Relaxed structures from a DFT study of an O vacancy near the interface of amorphous HfO2 on amorphous InGaZnO4

They can include metastable forms and reference structures, such as a clean host or a free molecule. Learned potentials proposed many of the starting structures, and made any amorphous part.

A periodic cell (Ga20Hf40In20O159Zn20), relaxed in HSE06:
259
Lattice="11 0 0 0 11 0 0 0 26.3517" pbc="T T T"
O 7.919 1.077 0.058
O 6.068 8.411 0.111
In 1.718 9.296 0.225
O 4.372 5.728 0.425
O 5.168 0.093 0.485
Ga 0.888 4.277 0.723
O 3.444 8.297 0.671
In 9.611 2.089 0.933
O 10.45 5.633 0.914
Zn 5.314 2.029 1.016
O 0.195 8.023 1.122
O 7.668 9.79 1.519
Zn 6.984 7.489 1.601
In 2.006 1.024 1.733
O 7.194 5.4 1.706
In 4.835 9.576 1.83
In 9.709 9.568 1.898
O 0.795 10.335 1.928
O 0.792 2.752 1.992
O 1.861 5.291 1.978
Zn 7.319 0.599 2.1
O 3.701 2.142 2.196
Ga 9.005 5.49 2.228
In 3.664 6.56 2.203
O 8.795 7.441 2.303
O 6.665 2.401 2.41
Ga 0.624 6.691 2.374
O 9.327 0.79 2.65
O 9.28 3.636 2.599
O 5.354 7.755 2.777
Zn 2.983 3.741 2.932
O 3.152 10.477 2.87
Zn 6.24 4.189 2.992
O 1.998 7.709 3.044
O 5.859 10.826 3.397
O 4.517 4.885 3.47
Ga 1.615 9.442 3.494
O 10.466 5.911 3.619
Zn 4.264 0.926 3.73
In 0.128 3.848 3.792
Zn 8.248 2.463 3.946
O 10.414 9.245 3.911
O 7.662 6.002 4.541
In 9.145 7.584 4.514
In 10.378 0.391 4.613
O 2.005 4.001 4.596
In 5.801 7.225 4.754
Ga 6.898 10.399 4.833
O 3.681 6.87 4.933
O 6.782 3.312 5.03
O 7.323 8.663 4.952
O 8.254 0.666 5.228
O 10.077 2.806 5.21
O 2.053 9.476 5.316
O 3.742 1.728 5.382
In 3.634 4.877 5.547
Ga 7.255 4.846 5.913
In 1.935 0.66 6.015
Zn 5.429 2.188 6.059
Ga 2.981 8.078 6.083
O 6 0.105 6.298
O 5.631 5.657 6.306
O 9.879 7.468 6.478
O 10.889 10.637 6.585
O 4.736 8.511 6.683
Zn 0.324 8.755 6.85
Ga 10.586 3.078 6.966
Ga 7.738 0.983 7.077
O 1.807 7.46 7.338
O 8.294 4.899 7.434
Ga 4.842 10.194 7.42
O 0.045 4.777 7.488
O 0.925 1.92 7.616
O 3.277 4.547 7.559
Ga 9.723 6.089 7.628
O 3.076 10.704 7.632
O 6.454 2.249 7.698
Zn 5.498 7.004 7.733
O 9.16 2.175 7.785
Zn 1.726 5.639 8.077
O 8.399 10.626 8.13
In 10.358 0.38 8.47
O 7.138 7.306 8.697
In 7.761 3.453 8.938
O 0.566 9.516 8.898
O 5.676 10.421 9.012
Zn 1.991 2.27 9.148
Ga 2.348 10.013 9.218
Ga 4.17 4.549 9.258
O 4.473 6.455 9.267
In 7.495 9.213 9.278
Zn 5.467 1.392 9.44
O 10.197 6.682 9.366
O 3.9 2.696 9.533
O 6.066 4.492 10.004
O 3.575 8.911 10.013
O 2.37 5.403 10.107
Ga 10.857 8.335 10.125
O 2.13 0.479 10.255
O 7.131 1.962 10.298
O 10.059 0.926 10.425
In 6.29 6.607 10.547
O 8.95 3.967 10.633
Ga 3.117 7.143 10.557
O 9.221 9.031 10.623
Ga 9.578 5.688 10.806
O 1.33 2.755 10.947
O 1.352 7.867 11.105
O 6.422 8.786 11.083
Ga 4.851 9.844 11.103
O 4.995 0.667 11.293
In 8.286 0.674 11.374
Zn 0.632 0.615 11.552
In 3.352 1.854 11.554
Ga 1.674 4.412 11.626
O 8.128 6.441 11.628
Zn 6.76 3.371 11.702
O 10.963 5.198 11.91
O 4.513 6.736 11.88
O 3.459 3.922 12.145
In 9.836 3.236 12.476
In 8.549 8.454 12.557
O 0.272 9.95 12.56
O 4.192 9.414 12.788
O 7.913 2.174 12.899
Ga 4.434 5.223 12.891
Ga 1.027 8.323 12.972
O 8.04 10.513 13.018
O 10.764 1.572 13.2
O 6.156 4.53 13.159
O 2.619 1.029 13.31
O 10.358 7.485 13.358
O 1.983 6.697 13.463
Zn 5.493 8.267 13.485
O 1.15 3.923 13.595
Zn 7.728 5.805 13.72
O 7.196 7.644 13.845
O 9.366 4.609 13.993
Zn 10.277 10.731 13.951
Hf 0.205 5.726 14.127
Zn 3.239 10.335 14.144
Hf 1.42 2.131 14.461
Hf 7.412 0.97 14.627
O 4.237 5.516 14.719
O 1.824 8.856 14.747
O 5.646 2.261 15.084
Hf 2.97 7.139 15.268
O 4.697 8.207 15.327
Hf 5.651 4.239 15.402
O 8.96 10.889 15.378
O 0.661 0.317 15.512
O 8.432 2.358 15.715
O 7.328 5.196 15.676
O 6.08 10.831 15.725
O 2.87 2.617 15.847
O 1.633 5.664 15.829
O 0.094 2.791 15.939
O 10.188 6.011 15.914
O 3.335 10.741 16.052
Hf 9.171 4.271 16.192
Hf 4.516 1.258 16.526
Hf 9.996 1.157 16.565
Hf 1.304 9.737 16.713
Hf 5.832 9.033 16.769
O 7.508 8.043 16.938
O 2.393 7.857 17.139
O 10.799 8.257 17.134
O 5.38 4.286 17.341
Hf 0.588 6.406 17.441
Hf 1.755 3.348 17.478
O 10.874 4.337 17.652
O 10.478 10.602 17.808
O 5.089 7.408 17.914
O 5.846 1.469 18.04
O 8.301 4.615 17.963
Hf 9.038 8.748 18.136
Hf 6.739 6.106 18.156
O 9.332 1.972 18.293
O 3.468 2.278 18.258
O 2.253 10.258 18.352
O 2.096 5.142 18.549
O 5.098 9.92 18.511
O 7.959 10.397 18.556
O 1.032 1.981 18.666
Hf 3.54 8.5 19.009
Hf 5.214 3.208 19.149
O 8.123 7.181 19.203
Hf 9.819 3.767 19.296
O 10.586 6.132 19.321
Hf 9.671 0.404 19.633
Hf 6.311 0.246 19.738
Hf 2.557 0.838 19.677
O 5.837 5.288 19.704
O 1.667 7.767 19.691
O 9.983 8.966 19.965
O 6.835 2.499 20.169
O 4.556 1.268 20.366
Hf 1.375 5.765 20.367
O 8.639 4.766 20.545
O 0.522 0.168 20.608
O 2.994 9.917 20.612
O 9.703 2.186 20.737
O 0.415 4.031 20.719
O 4.26 7.591 20.658
O 4.177 3.821 20.795
O 8.107 0.164 20.915
Hf 9.255 6.677 20.909
Hf 0.799 9.119 21.032
O 2.275 1.991 21.382
O 5.993 9.911 21.431
Hf 4.673 5.714 21.59
Hf 7.519 3.543 21.735
O 0.162 7.021 21.744
Hf 0.379 2.233 21.847
O 7.915 7.823 21.864
O 2.546 5.918 21.979
Hf 4.191 9.21 22.24
Hf 4.13 2.321 22.311
O 6.511 5.209 22.288
Hf 7.901 9.772 22.382
O 2.083 8.677 22.597
O 10.075 9.544 22.568
O 4.061 0.215 22.83
O 6.166 2.421 22.889
O 8.949 5.643 22.862
O 5.096 7.38 23.085
O 8.73 2.887 23.221
O 4.149 4.275 23.214
O 0.592 0.816 23.43
Hf 1.537 6.952 23.439
O 0.404 3.389 23.513
Hf 7.247 6.728 23.563
O 8.521 0.121 24.003
O 7.256 8.771 24.111
O 3.249 2.087 24.281
Hf 9.685 4.425 24.325
Hf 10.398 10.412 24.358
O 3.981 9.262 24.489
O 6.138 0.318 24.597
Hf 7.344 1.995 24.565
O 0.095 6.023 24.593
O 2.96 6.346 24.697
Hf 4.148 0.23 24.85
O 5.895 5.852 24.894
O 0.619 8.626 24.879
Hf 1.192 2.073 24.952
Hf 4.003 4.357 25.173
O 8.503 6.376 25.261
Hf 4.588 7.429 25.319
O 8.203 3.65 25.527
O 5.554 3.087 25.751
Hf 7.293 10.024 25.792
O 10.844 0.79 25.917
O 10.72 3.332 25.936
Hf 10.159 7.288 25.853
O 9.315 9.26 25.881
O 2.262 3.655 25.991
O 2.393 0.326 26.083
Zn 6.827 4.811 26.259

A periodic cell (Ga40Hf80In40O319Zn40, charge +2), relaxed in HSE06:
519
Lattice="11 11 0 -11 11 0 0 0 26.3517" pbc="T T T"
O 5.998 8.394 -0.001
O 7.827 12.031 0.021
O -4.915 8.392 0.116
O -3.158 12.058 0.061
In 1.72 9.319 0.245
O 4.372 5.709 0.416
O 5.128 11.091 0.424
O 4.419 16.671 0.426
O -5.79 11.09 0.461
Ga 0.883 4.322 0.725
O 3.426 8.275 0.651
In -1.519 2.137 0.825
O -7.519 8.162 0.774
In -1.533 13.231 0.836
Ga 0.985 15.402 0.762
O -0.594 5.59 0.91
O -0.356 16.805 0.939
Zn -5.686 13.023 0.998
Zn 5.203 13.022 0.993
O 0.202 7.961 1.121
O 0.325 19.452 1.168
Zn 6.915 7.419 1.415
O -3.331 9.798 1.541
O 7.418 9.76 1.5
Zn -3.998 7.407 1.578
O -2.133 18.443 1.57
O -3.788 5.36 1.709
O -3.799 16.41 1.693
In -6.021 9.511 1.767
In 4.875 9.571 1.792
In 9.481 9.56 1.806
O 0.728 10.307 1.843
In -9.026 12.063 1.802
In -1.288 9.504 1.853
In 1.875 12.049 1.909
O 0.857 2.84 2.004
O 1.864 5.368 1.975
Zn 7.228 11.602 2.016
Zn -3.676 11.607 2.113
O 0.956 13.964 2.088
O 1.878 16.48 2.054
Ga -1.958 16.59 2.118
Ga -1.977 5.462 2.249
In 3.629 6.624 2.162
O 3.67 13.125 2.226
O -7.283 13.166 2.201
In 3.698 17.533 2.236
O -2.202 7.417 2.316
O 6.648 13.424 2.335
O -4.325 13.443 2.361
Ga 0.638 17.94 2.368
Ga 0.646 6.743 2.456
O 9.304 11.708 2.474
O -7.723 10.445 2.596
O -1.675 14.775 2.55
O -1.731 3.587 2.665
O 5.377 7.732 2.716
O -1.741 12.011 2.682
O -5.592 7.702 2.793
O 3.203 10.42 2.799
Zn 2.988 3.796 2.885
Zn -4.791 15.215 2.938
Zn 6.174 15.192 2.946
Zn 2.893 14.709 2.982
O 1.963 7.822 3.11
O 1.962 18.829 3.249
O -5.123 10.82 3.408
O 5.835 10.868 3.398
O 4.523 4.926 3.469
O -9.948 11.185 3.517
O 4.476 15.847 3.499
O -0.528 5.88 3.634
Ga -8.987 9.575 3.632
Ga 1.637 9.614 3.561
O -0.639 17.136 3.552
Zn -6.707 11.919 3.654
Zn 4.205 11.899 3.725
In 0.15 3.818 3.785
Zn 8.107 13.428 3.821
Zn -2.753 13.524 3.831
In 0.1 14.999 3.79
O -1.042 20.249 3.834
O -0.723 9.312 3.913
O 1.224 11.611 4.089
In -1.869 7.599 4.519
In 10.209 11.272 4.505
O -3.325 17.023 4.513
O 2.036 3.994 4.582
O -3.311 5.985 4.551
In -0.805 11.39 4.577
In 5.761 7.192 4.695
O 1.951 15.097 4.663
In -1.911 18.589 4.682
In -5.152 7.191 4.774
Ga 6.854 10.384 4.808
O 3.669 6.878 4.933
Ga -4.139 10.381 4.877
O 7.241 8.643 4.982
O -3.686 8.654 5.007
O -4.211 14.296 5.001
O 6.778 14.287 5.01
O 3.749 17.897 4.973
O 8.207 11.697 5.148
O -0.555 2.455 5.16
O -0.836 13.755 5.157
O -2.809 11.665 5.259
O 2.049 9.44 5.425
O -8.45 9.645 5.386
O -7.279 12.639 5.354
O 3.739 12.706 5.404
In 3.631 4.89 5.542
In 3.628 15.897 5.57
Ga -3.724 4.806 5.904
Ga -3.748 15.833 5.878
Zn -5.562 13.135 6.043
Ga 3.005 8.048 6.138
In 2.013 11.625 6.088
Zn 5.434 13.164 6.063
Ga -7.885 8.081 6.183
In -8.863 11.585 6.234
O -5.338 5.604 6.324
O 5.644 5.655 6.274
O -5.031 11.088 6.341
O 6.022 11.106 6.298
O -1.052 7.481 6.449
O 0.141 21.667 6.38
O -0.039 10.765 6.483
O -1.111 18.526 6.586
O 4.752 8.501 6.713
O -6.16 8.456 6.825
Zn 0.387 8.803 6.759
Ga -0.292 2.997 6.908
Ga -0.373 14.084 6.922
Zn 0.367 19.752 6.928
Ga 7.764 11.969 7.042
Ga -3.246 11.982 7.103
O 1.832 18.479 7.316
O 0.114 4.72 7.367
O -2.631 4.866 7.386
O 1.828 7.419 7.377
Ga 4.898 10.173 7.445
O -2.694 15.901 7.394
Ga -6.062 10.133 7.544
O 0.049 15.794 7.462
O 3.317 4.5 7.552
Ga -1.192 6.058 7.56
O 0.995 12.953 7.568
O 3.288 15.572 7.581
O 1.03 1.852 7.65
O -1.758 2.138 7.704
Zn 5.566 6.997 7.714
O 3.154 10.73 7.686
O -4.528 13.252 7.687
O 6.524 13.256 7.67
Ga -1.282 17.088 7.676
Zn -5.382 6.918 7.774
O -7.796 10.707 7.831
O -1.8 13.185 7.76
O 8.524 10.546 7.953
Zn 1.767 5.603 8.087
O -2.531 10.591 8.075
Zn 1.73 16.641 8.108
In -0.599 11.394 8.427
In 10.417 11.373 8.4
O -3.763 7.259 8.734
O 7.208 7.301 8.677
O 0.61 9.53 8.81
In -3.164 3.444 8.924
In -3.209 14.466 8.926
O 0.606 20.545 8.862
O 5.804 10.445 8.985
O -5.184 10.423 9.094
Zn 2.024 13.284 9.136
Zn 2.035 2.256 9.224
O 4.512 6.455 9.236
In 7.569 9.223 9.237
Ga 2.387 10.013 9.239
Ga 4.211 4.544 9.256
O -0.704 6.63 9.301
In -3.395 9.178 9.284
Ga 4.214 15.543 9.267
O 4.537 17.427 9.297
Ga -8.604 9.987 9.359
Zn 5.515 12.402 9.44
O -0.748 17.689 9.383
Zn -5.499 12.403 9.472
O 3.941 13.696 9.518
O -7.062 13.691 9.568
Ga -0.07 8.302 10.034
O -7.322 8.896 10.05
O 3.645 8.927 10
O -4.898 15.502 9.988
O 6.132 15.468 10.006
O 2.417 5.388 10.097
O 2.379 16.442 10.112
Ga -0.116 19.36 10.13
O 2.128 11.487 10.246
O -8.843 11.468 10.345
O 7.201 12.944 10.265
O -3.825 12.983 10.287
O -0.919 11.899 10.387
O 10.101 11.888 10.361
In 6.323 6.625 10.534
Ga 3.166 7.146 10.526
O -1.945 3.949 10.579
In -4.65 6.587 10.584
O -1.686 8.975 10.588
O -2.014 14.981 10.619
Ga 3.181 18.139 10.585
O -1.748 20.053 10.597
Ga -1.359 5.682 10.765
Ga -1.394 16.701 10.823
O 1.36 13.775 10.918
O 1.348 2.761 10.974
O 1.409 7.892 11.057
O -4.477 8.765 11.105
O 6.479 8.795 11.053
Ga -6.033 9.844 11.14
Ga 4.911 9.843 11.12
O 1.409 18.955 11.081
O -5.952 11.677 11.321
O 5.01 11.672 11.261
In -2.68 11.697 11.374
In 8.357 11.687 11.378
Zn 0.637 11.602 11.544
In 3.363 12.853 11.547
Ga 1.708 4.421 11.639
O -2.802 6.411 11.617
Zn -10.371 11.626 11.574
In -7.601 12.853 11.614
Ga 1.697 15.42 11.626
O -2.848 17.459 11.619
Zn -4.215 14.386 11.7
Zn 6.776 14.356 11.691
O 0.006 5.222 11.905
O -6.44 6.738 11.9
O 4.543 6.741 11.85
O -0.009 16.209 11.913
O 3.49 14.932 12.114
O 3.481 3.928 12.169
In -1.126 3.263 12.479
In -2.403 8.441 12.53
In -1.146 14.249 12.481
In -2.431 19.469 12.543
O 0.309 9.955 12.569
O 0.246 20.946 12.558
O -6.719 9.433 12.816
O 4.246 9.431 12.799
Ga 4.459 5.246 12.886
Ga 1.053 8.323 12.95
O -3.073 13.18 12.899
O 7.939 13.189 12.88
Ga 4.461 16.216 12.896
O -2.883 10.51 13.004
O 8.057 10.522 13.007
Ga 1.039 19.338 12.977
O -0.234 1.569 13.19
O -0.226 12.569 13.173
O -4.822 15.545 13.151
O 6.183 15.528 13.155
O -8.358 12.024 13.346
O 2.637 12.035 13.304
O -0.623 18.482 13.334
O 2.01 6.703 13.447
O -0.607 7.491 13.356
O 1.999 17.706 13.448
Zn -5.454 8.26 13.532
Zn 5.532 8.297 13.532
O 1.148 3.918 13.602
O 1.167 14.919 13.585
Zn -3.237 5.796 13.724
Zn -3.258 16.817 13.727
O -3.748 7.632 13.832
O 7.23 7.657 13.843
Zn -0.736 10.728 13.938
O -1.609 4.616 13.997
Zn 10.276 10.73 13.967
O -1.622 15.62 13.987
Hf 0.224 5.738 14.134
Zn 3.248 10.337 14.14
Hf 0.221 16.728 14.123
Zn -7.715 10.329 14.161
Hf 1.421 2.128 14.476
Hf 1.421 13.121 14.458
Hf -3.58 11.982 14.635
Hf 7.413 11.98 14.623
O 4.257 5.534 14.713
O 1.845 8.86 14.741
O 4.249 16.515 14.718
O 1.845 19.864 14.737
O -5.35 13.266 15.083
O 5.649 13.267 15.073
Hf 2.984 7.151 15.268
O -6.288 8.205 15.345
O 4.71 8.223 15.345
Hf 2.981 18.14 15.266
O -2.038 10.903 15.388
O 8.951 10.895 15.382
Hf -5.342 15.246 15.402
Hf 5.669 15.243 15.401
O -10.346 11.315 15.513
O 0.655 11.321 15.513
O -3.658 5.202 15.682
O -4.914 10.838 15.73
O 6.082 10.841 15.719
O -2.569 13.367 15.724
O 8.43 13.367 15.713
O -3.667 16.204 15.673
O 1.639 5.683 15.825
O 2.865 13.621 15.838
O 1.639 16.671 15.823
O 0.094 2.787 15.949
O -0.804 6.016 15.918
O -8.134 13.621 15.859
O 0.091 13.798 15.928
O -0.804 17.019 15.905
O 3.331 10.75 16.048
O -7.657 10.741 16.069
Hf -1.819 4.277 16.203
Hf -1.826 15.281 16.192
Hf -6.483 12.268 16.531
Hf 4.507 12.269 16.515
Hf -1.013 1.159 16.572
Hf -1.001 12.164 16.578
Hf -9.696 9.739 16.715
Hf 1.303 9.738 16.706
Hf -5.168 9.048 16.792
Hf 5.843 9.051 16.787
O 7.508 8.04 16.935
O -3.496 8.054 16.943
O 2.397 7.864 17.138
O -0.2 8.263 17.139
O 2.395 18.861 17.136
O -0.199 19.263 17.132
O -5.619 15.285 17.338
O 5.379 15.294 17.336
Hf 0.591 6.414 17.444
Hf 0.584 17.41 17.437
Hf 1.751 3.346 17.492
Hf 1.746 14.353 17.468
O -0.136 15.341 17.65
O -0.126 4.338 17.661
O -0.542 10.604 17.824
O 10.472 10.606 17.812
O -5.915 7.413 17.93
O 5.09 7.42 17.92
O -2.698 4.62 17.973
O 5.829 12.478 18.035
O -2.703 15.623 17.96
Hf -1.965 8.757 18.14
O -5.165 12.468 18.053
Hf -1.967 19.753 18.132
Hf -4.265 6.108 18.16
Hf -4.267 17.113 18.155
O -1.673 1.978 18.3
O 2.241 10.266 18.345
O -1.681 12.978 18.309
O -7.537 13.278 18.271
O 3.45 13.286 18.251
O -8.754 10.256 18.358
O -5.918 9.922 18.531
O 5.084 9.931 18.518
O 7.94 10.395 18.541
O 2.084 16.147 18.55
O 2.094 5.144 18.553
O -3.055 10.397 18.577
O 1.012 12.98 18.642
O 1.029 1.978 18.682
Hf -7.472 8.496 19.005
Hf 3.531 8.503 19.004
Hf 5.194 14.217 19.138
O -2.888 7.185 19.203
Hf -5.791 14.214 19.152
O -2.885 18.187 19.199
Hf -1.189 3.775 19.309
O -0.422 6.127 19.326
Hf -1.192 14.774 19.299
O -0.426 17.136 19.319
Hf -1.349 11.418 19.647
Hf 9.663 11.406 19.636
O -5.168 5.28 19.707
O 1.655 7.766 19.683
Hf 6.29 11.26 19.729
Hf -8.456 11.837 19.68
Hf 2.527 11.847 19.668
O -5.186 16.294 19.701
O 1.657 18.769 19.697
Hf -4.703 11.247 19.755
O -1.032 8.939 19.984
O -1.03 19.978 19.969
O -4.181 13.503 20.18
O 6.811 13.517 20.163
Hf 1.364 5.764 20.366
O -6.461 12.258 20.392
O 4.528 12.281 20.363
Hf 1.359 16.766 20.367
O -2.386 15.77 20.537
O -2.36 4.782 20.565
O -8.026 9.907 20.618
O 2.966 9.92 20.606
O -10.489 11.17 20.622
O 0.501 11.172 20.609
O 0.418 4.022 20.727
O -6.751 7.591 20.675
O 4.244 7.597 20.659
O 0.394 15.039 20.73
O -1.306 2.185 20.75
O -1.319 13.2 20.769
O -6.836 14.812 20.799
O 4.139 14.841 20.779
Hf -1.755 6.706 20.909
O -2.909 11.173 20.933
O 8.083 11.172 20.893
Hf -1.763 17.677 20.904
Hf 0.794 9.123 21.022
Hf 0.783 20.117 21.042
O -5.032 9.912 21.442
O 5.961 9.929 21.432
O -8.734 12.97 21.407
O 2.238 13.012 21.37
Hf 4.655 5.714 21.578
Hf 4.635 16.704 21.584
Hf -3.534 3.588 21.721
O 0.152 7.025 21.748
Hf -3.489 14.552 21.744
O 0.138 18.031 21.745
O -3.115 18.819 21.844
Hf 0.368 2.23 21.851
O -3.108 7.841 21.868
Hf 0.358 13.253 21.882
O 2.535 5.921 21.977
O 2.513 16.922 21.992
Hf -6.844 9.2 22.216
Hf 4.159 9.225 22.232
O -4.522 5.263 22.285
Hf -6.884 13.313 22.313
Hf 4.088 13.325 22.297
O -4.511 16.21 22.286
Hf -3.113 9.786 22.399
Hf 7.877 9.774 22.351
O 2.06 8.678 22.592
O -0.946 9.574 22.589
O 2.063 19.668 22.622
O -0.959 20.566 22.572
O 3.98 11.23 22.821
O -2.064 5.678 22.884
O -6.969 11.159 22.884
O -4.854 13.404 22.885
O 6.117 13.443 22.864
O -2.064 16.643 22.853
O 5.069 7.384 23.089
O -2.355 2.953 23.237
O 4.123 4.248 23.21
O -5.962 7.469 23.171
O 4.129 15.295 23.193
O -2.325 13.935 23.281
Hf 1.513 6.954 23.43
O 0.559 0.821 23.469
O 0.359 3.381 23.525
O 0.599 11.845 23.47
O 0.365 14.418 23.547
Hf 1.477 17.938 23.452
Hf -3.748 6.747 23.574
Hf -3.761 17.727 23.551
O -2.489 11.13 24.034
O 8.467 11.161 23.965
O -3.711 8.767 24.135
O 7.264 8.773 24.081
Hf -1.34 4.427 24.342
O -7.773 13.066 24.324
O 3.235 13.136 24.288
Hf -0.595 10.437 24.371
Hf 10.329 10.437 24.361
Hf -1.318 15.482 24.37
O 3.92 9.264 24.478
O -4.88 11.273 24.546
O 6.059 11.319 24.525
Hf 7.268 12.991 24.538
O 0.082 6.019 24.596
Hf -3.693 12.985 24.564
O 0.041 17.078 24.647
O 2.924 6.298 24.684
O 2.917 17.355 24.733
O -7.259 9.274 24.754
Hf 4.059 11.24 24.843
O -5.1 5.825 24.875
O 0.608 8.638 24.896
Hf -6.856 11.257 24.889
O -5.112 16.832 24.876
O 0.525 19.627 24.85
Hf 1.157 2.082 24.982
Hf 1.165 13.12 25.02
Hf 3.982 4.35 25.169
Hf 4.01 15.323 25.153
O -2.492 17.339 25.246
O -2.512 6.333 25.291
Hf 4.538 7.411 25.266
Hf -6.424 7.365 25.356
O -2.759 3.563 25.623
Hf 7.175 10.037 25.733
O -5.438 14.062 25.718
O 5.562 14.057 25.725
O -2.743 14.585 25.656
Hf -3.696 10.037 25.792
O -0.271 3.341 25.942
Hf -0.842 7.27 25.863
O -1.68 9.26 25.915
O 9.228 9.345 25.897
O -0.269 11.902 25.913
O -0.189 0.794 25.974
O 2.25 3.667 26.002
O -0.231 14.456 26.013
O 2.292 14.69 26.022
Hf -0.929 18.369 25.965
O 2.323 11.393 26.106
Zn -4.159 4.787 26.246
In -9.034 9.208 26.242
O -8.664 11.326 26.196
Zn -4.186 15.788 26.238
